Relaxed surfaces of HfCuSi (Pnma)

Miller indices refer to the conventional cell with roughly a = 6.4 Å, b = 3.9 Å, c = 7.2 Å. A slab's termination, or an adsorbate's site, needn't be the most stable one. Unless it was free, the lattice is the bulk crystal's, which may come from another functional.

A (210) slab (20 Cu, 20 Hf and 20 Si atoms), relaxed in PBEsol:
60
Lattice="7.1809 0 0 0 10.0272 0 0 0 26.3689" pbc="T T F"
Si 6.348 2.375 7.501
Si 4.424 7.388 7.501
Hf 5.017 4.771 7.812
Hf 5.754 9.785 7.812
Cu 4.046 1.878 8.149
Cu 6.726 6.892 8.149
Cu 0.479 4.203 8.389
Cu 3.112 9.217 8.389
Hf 1.331 1.418 8.834
Si 2.78 3.737 8.849
Hf 2.26 6.431 8.834
Si 0.81 8.75 8.849
Si 4.348 0.375 9.999
Si 6.424 5.389 9.999
Hf 5.806 2.755 10.21
Hf 4.966 7.769 10.21
Cu 4.085 4.907 10.514
Cu 6.686 9.921 10.514
Cu 3.07 2.128 10.899
Cu 0.52 7.142 10.899
Hf 1.371 4.304 11.266
Hf 2.219 9.318 11.266
Si 0.75 1.64 11.476
Si 2.84 6.653 11.476
Si 4.321 3.379 12.439
Si 6.451 8.392 12.439
Hf 4.97 0.706 12.635
Hf 5.802 5.72 12.635
Cu 6.63 2.912 12.976
Cu 4.141 7.925 12.976
Cu 0.55 0.074 13.393
Cu 3.04 5.087 13.393
Hf 2.211 2.279 13.734
Hf 1.379 7.293 13.734
Si 0.73 4.62 13.929
Si 2.86 9.634 13.929
Si 6.431 1.345 14.893
Si 4.341 6.359 14.893
Hf 4.962 3.694 15.103
Hf 5.81 8.708 15.103
Cu 4.111 0.857 15.47
Cu 6.661 5.871 15.47
Cu 0.495 3.092 15.855
Cu 3.096 8.105 15.855
Hf 1.375 0.23 16.159
Hf 2.215 5.244 16.159
Si 2.833 2.61 16.37
Si 0.757 7.624 16.37
Hf 5.85 1.568 17.535
Si 6.371 4.262 17.52
Hf 4.921 6.581 17.535
Si 4.401 9.276 17.52
Cu 4.069 3.796 17.98
Cu 6.702 8.809 17.98
Cu 3.135 1.107 18.22
Cu 0.455 6.121 18.22
Hf 1.427 3.227 18.557
Hf 2.164 8.241 18.557
Si 0.833 0.61 18.868
Si 2.757 5.624 18.868

A (001) slab (8 Cu, 8 Hf and 8 Si atoms), relaxed in PBEsol:
24
Lattice="3.8687 0 0 0 6.3779 0 0 0 28.2535" pbc="T T F"
Cu 0.967 0.987 7.575
Si 0.967 4.898 7.707
Hf 2.902 3.126 8.326
Hf 2.902 6.257 9.094
Si 0.967 1.78 9.813
Cu 0.967 4.224 10.029
Cu 2.902 2.108 11.065
Si 2.902 4.601 11.279
Hf 0.967 0.059 11.93
Hf 0.967 3.237 12.748
Si 2.902 1.4 13.396
Cu 2.902 5.285 13.577
Cu 0.967 1.093 14.677
Si 0.967 4.978 14.858
Hf 2.902 3.141 15.505
Hf 2.902 6.319 16.324
Si 0.967 1.777 16.974
Cu 0.967 4.27 17.188
Cu 2.902 2.154 18.225
Si 2.902 4.598 18.44
Hf 0.967 0.12 19.159
Hf 0.967 3.252 19.928
Si 2.902 1.479 20.546
Cu 2.902 5.391 20.679

A (101) slab (12 Cu, 12 Hf and 12 Si atoms), relaxed in PBEsol:
36
Lattice="3.8687 0 0 0 9.6043 0 0 0 28.4125" pbc="T T F"
Cu 0.967 1.962 7.721
Si 2.902 6.792 7.72
Cu 0.967 5.711 8.317
Si 2.902 0.933 8.51
Hf 2.902 3.737 8.503
Hf 0.967 8.536 8.481
Si 0.967 4.409 10.331
Hf 0.967 1.686 10.391
Hf 2.902 6.399 10.363
Cu 2.902 9.296 10.601
Si 0.967 8.161 11.23
Cu 2.902 3.64 11.372
Cu 0.967 5.964 12.278
Si 2.902 1.455 12.385
Cu 0.967 0.316 13.012
Hf 2.902 7.927 13.247
Hf 0.967 3.192 13.333
Si 2.902 5.192 13.349
Hf 2.902 1.043 15.08
Si 0.967 8.648 15.064
Hf 0.967 5.913 15.166
Cu 2.902 3.919 15.401
Si 0.967 2.78 16.028
Cu 2.902 7.876 16.134
Cu 0.967 0.596 17.04
Si 2.902 5.678 17.182
Cu 0.967 4.543 17.811
Hf 2.902 2.549 18.021
Hf 0.967 7.441 18.05
Si 2.902 9.431 18.082
Hf 0.967 0.499 19.909
Si 0.967 3.303 19.903
Hf 2.902 5.304 19.932
Cu 2.902 8.129 20.095
Cu 2.902 2.274 20.692
Si 0.967 7.048 20.692

A (112) slab (20 Cu, 20 Hf and 20 Si atoms), relaxed in PBEsol:
60
Lattice="7.4595 0 0 -3.4467 9.7637 0 0 0 26.0319" pbc="T T F"
Si 4.365 7.144 7.534
Si 4.884 0.008 7.644
Cu 6.297 1.868 7.676
Hf -1.042 8.831 7.937
Hf 0.807 3.995 7.972
Cu 3.532 4.985 7.964
Cu -0.927 6.15 8.257
Si 1.023 1.349 8.48
Hf 3.556 2.231 8.538
Hf 1.732 7.11 8.465
Si 5.649 4.007 8.647
Cu 3.633 9.169 8.653
Cu 0.86 9.549 9.947
Si 2.327 4.917 9.968
Hf 4.444 6.694 10.24
Si -0.42 7.591 10.198
Hf 6.27 1.743 10.29
Cu 1.555 2.739 10.396
Cu 4.463 3.936 10.725
Hf -0.292 4.915 10.84
Hf 1.529 0.006 10.913
Si 2.977 8.847 10.975
Si 3.693 1.758 11.226
Cu 1.699 6.889 11.243
Si 0.307 2.705 12.378
Cu -1.141 7.337 12.401
Si 5.031 5.394 12.572
Hf 2.456 4.436 12.676
Hf 0.834 9.288 12.72
Cu 7.026 0.535 12.837
Cu 2.44 1.706 13.195
Hf 5.186 2.717 13.312
Hf 3.563 7.569 13.356
Si 0.988 6.611 13.46
Cu -0.299 4.668 13.631
Si -1.747 9.3 13.654
Si 5.772 0.483 14.806
Cu 4.32 5.116 14.789
Hf 0.478 2.235 15.119
Si 3.042 3.158 15.057
Hf -1.148 7.09 15.192
Cu 1.556 8.069 15.307
Cu -2.996 9.266 15.636
Hf 3.196 0.498 15.742
Si -1.02 4.414 15.834
Hf 1.575 5.311 15.792
Cu 5.159 2.456 16.085
Si 3.692 7.088 16.063
Cu 2.387 2.836 17.379
Si 0.37 7.997 17.385
Hf 5.91 0.01 17.494
Si 0.983 0.892 17.552
Hf 4.287 4.895 17.567
Cu -0.513 5.855 17.775
Hf -0.398 3.173 18.095
Cu 2.488 7.02 18.068
Hf -2.247 8.01 18.06
Cu 3.169 0.373 18.356
Si 4.582 2.233 18.388
Si 1.654 4.861 18.498

A (013) slab (24 Cu, 24 Hf and 24 Si atoms), relaxed in PBEsol:
72
Lattice="6.3779 0 0 0 13.6479 0 0 0 25.8761" pbc="T T F"
Si 1.454 3.635 7.603
Si 1.735 10.459 7.603
Hf 0.056 1.302 7.681
Hf 3.133 8.126 7.681
Cu 1.006 5.94 7.823
Cu 2.183 12.764 7.823
Cu 5.465 3.872 7.924
Si 4.968 6.205 7.872
Cu 4.102 10.696 7.924
Si 4.599 13.029 7.872
Hf 3.253 1.688 8.258
Hf 6.314 8.512 8.258
Hf 3.143 4.797 9.391
Hf 0.046 11.621 9.391
Si 1.4 0.411 9.781
Cu 1.089 2.765 9.839
Si 1.789 7.235 9.781
Cu 2.1 9.589 9.839
Cu 5.279 0.483 9.963
Si 4.986 2.831 9.976
Cu 4.288 7.307 9.963
Si 4.581 9.655 9.976
Hf 6.321 5.261 10.251
Hf 3.245 12.085 10.251
Hf 3.129 1.542 11.561
Hf 0.06 8.366 11.561
Si 1.803 3.962 11.79
Si 1.386 10.786 11.79
Cu 4.267 4.062 11.944
Cu 2.132 6.267 11.864
Cu 5.3 10.886 11.944
Cu 1.057 13.091 11.864
Si 4.604 6.381 12.066
Si 4.963 13.205 12.066
Hf 6.311 1.984 12.266
Hf 3.256 8.808 12.266
Hf 0.067 5.084 13.61
Hf 3.122 11.908 13.61
Si 1.774 0.687 13.81
Si 1.415 7.511 13.81
Cu 2.111 3.006 13.933
Cu 1.078 9.83 13.933
Cu 4.246 0.801 14.012
Cu 5.321 7.625 14.012
Si 4.575 3.106 14.086
Si 4.992 9.93 14.086
Hf 3.249 5.526 14.315
Hf 6.318 12.35 14.315
Hf 0.056 1.807 15.625
Hf 3.132 8.631 15.625
Si 1.392 4.237 15.9
Cu 1.099 6.585 15.913
Si 1.797 11.061 15.9
Cu 2.09 13.409 15.913
Cu 5.289 4.303 16.037
Cu 4.278 11.127 16.037
Si 4.978 6.657 16.095
Si 4.589 13.481 16.095
Hf 3.235 2.271 16.485
Hf 6.332 9.095 16.485
Hf 3.125 5.38 17.618
Hf 0.064 12.204 17.618
Si 1.41 0.863 18.004
Cu 0.913 3.196 17.952
Si 1.779 7.687 18.004
Cu 2.276 10.02 17.952
Cu 5.372 1.128 18.053
Cu 4.195 7.952 18.053
Hf 6.322 5.766 18.196
Hf 3.245 12.59 18.196
Si 4.924 3.434 18.273
Si 4.643 10.258 18.273
